Relaxed structures: MgI2 on MgAl2S4

In the stack, the two sheets are strained by up to about 3% to share a cell.

The stack (Al8I6Mg7S16), relaxed in r2SCAN+rVV10:
37
Lattice="7.2776 0 0 -3.6388 6.3026 0 0 0 30.1873" pbc="T T F"
S 0 0 6.98
S 3.639 0 6.981
S -1.819 3.151 6.981
S 1.82 3.151 6.981
Al 0 2.101 7.955
Al 3.639 2.101 7.955
Al -1.819 5.252 7.955
Al 1.82 5.252 7.955
S 0.001 2.101 10.105
S 3.639 2.101 10.105
S -1.819 5.252 10.105
S 1.82 5.252 10.105
Mg 0.002 0.002 11.496
Mg 3.64 0.001 11.496
Mg -1.819 3.152 11.496
Mg 1.82 3.152 11.496
S 1.822 1.051 12.892
S 5.462 1.053 12.89
S 0 4.201 12.89
S 3.638 4.204 12.892
Al 1.82 1.049 15.042
Al 5.462 1.052 15.041
Al 0 4.2 15.04
Al 3.637 4.203 15.043
S 0.001 0.001 16.021
S 1.817 3.148 16.017
S 5.456 3.154 16.015
S 0.006 6.301 16.009
I 2.727 0.17 19.844
I -0.9 2.266 19.846
I 2.739 4.375 19.841
Mg 0.312 0.173 21.508
Mg 3.927 2.26 21.509
Mg 0.312 4.376 21.507
I 5.162 0.169 23.167
I 1.522 2.272 23.17
I -2.116 4.368 23.163
